Relaxed structures: Ca2Y3LuO8

In Ca2Y3LuO8, every Lu atom was replaced by Sc or Ti. Each began in the structure of Ca2Y3LuO8, and the atoms and the lattice relaxed within its symmetry.

Ca2Y3ScO8 (Cm), relaxed in PBEsol (VASP):
{"group": "Cm", "cell": {"a": 10.755, "b": 3.24, "c": 10.699, "beta": 90.75}, "sites": [["Ca", "2a", 0.1136, 0, 0.2455], ["Ca", "2a", 0.3903, 0.5, 0.7575], ["O", "2a", 0.0009, 0, 0.9914], ["O", "2a", 0.0018, 0, 0.5042], ["O", "2a", 0.0387, 0.5, 0.7596], ["O", "2a", 0.2277, 0.5, 0.106], ["O", "2a", 0.2311, 0.5, 0.3861], ["O", "2a", 0.2538, 0, 0.8862], ["O", "2a", 0.2733, 0, 0.617], ["O", "2a", 0.4652, 0, 0.2472], ["Sc", "2a", 0.1321, 0.5, 0.9258], ["Y", "2a", 0.1353, 0.5, 0.5801], ["Y", "2a", 0.3672, 0, 0.0677], ["Y", "2a", 0.369, 0, 0.4257]]}

Ca2Y3TiO8 (Cm), relaxed in PBEsol (VASP):
{"group": "Cm", "cell": {"a": 10.619, "b": 3.211, "c": 10.614, "beta": 90.82}, "sites": [["Ca", "2a", 0.1152, 0, 0.2396], ["Ca", "2a", 0.3846, 0.5, 0.7605], ["O", "2a", 0.0092, 0, 0.9913], ["O", "2a", 0.0442, 0.5, 0.7708], ["O", "2a", 0.2218, 0.5, 0.0971], ["O", "2a", 0.2264, 0.5, 0.3851], ["O", "2a", 0.2559, 0, 0.8831], ["O", "2a", 0.2747, 0, 0.6193], ["O", "2a", 0.4632, 0, 0.2457], ["O", "2a", 0.4985, 0.5, 0.5108], ["Ti", "2a", 0.1306, 0.5, 0.9286], ["Y", "2a", 0.134, 0.5, 0.5818], ["Y", "2a", 0.3681, 0, 0.4255], ["Y", "2a", 0.3735, 0, 0.0609]]}

Ca2Y3TiO8 (Cm), held on the lattice of Ca2Y3LuO8, relaxed in r2SCAN (VASP):
{"group": "Cm", "cell": {"a": 10.943, "b": 3.286, "c": 10.861, "beta": 90.2}, "sites": [["Ca", "2a", 0.1126, 0, 0.2361], ["Ca", "2a", 0.3853, 0.5, 0.7627], ["O", "2a", 0.0073, 0, 0.9934], ["O", "2a", 0.0459, 0.5, 0.7721], ["O", "2a", 0.2222, 0.5, 0.0948], ["O", "2a", 0.2311, 0.5, 0.3874], ["O", "2a", 0.2586, 0, 0.8846], ["O", "2a", 0.2701, 0, 0.6163], ["O", "2a", 0.4623, 0, 0.2453], ["O", "2a", 0.4988, 0.5, 0.511], ["Ti", "2a", 0.1313, 0.5, 0.9282], ["Y", "2a", 0.134, 0.5, 0.5817], ["Y", "2a", 0.3677, 0, 0.4257], ["Y", "2a", 0.3728, 0, 0.0606]]}

Ca2Y3TiO8 (Cm), held on the lattice of Ca2Y3LuO8, relaxed in PBEsol (VASP):
{"group": "Cm", "cell": {"a": 10.877, "b": 3.268, "c": 10.785, "beta": 90.2}, "sites": [["Ca", "2a", 0.1123, 0, 0.2362], ["Ca", "2a", 0.3853, 0.5, 0.7611], ["O", "2a", 0.0087, 0, 0.9933], ["O", "2a", 0.0454, 0.5, 0.7726], ["O", "2a", 0.2225, 0.5, 0.0948], ["O", "2a", 0.2307, 0.5, 0.3877], ["O", "2a", 0.257, 0, 0.8845], ["O", "2a", 0.2706, 0, 0.6172], ["O", "2a", 0.4629, 0, 0.2451], ["O", "2a", 0.4984, 0.5, 0.5116], ["Ti", "2a", 0.1311, 0.5, 0.9284], ["Y", "2a", 0.134, 0.5, 0.5811], ["Y", "2a", 0.3679, 0, 0.4261], ["Y", "2a", 0.3732, 0, 0.0604]]}
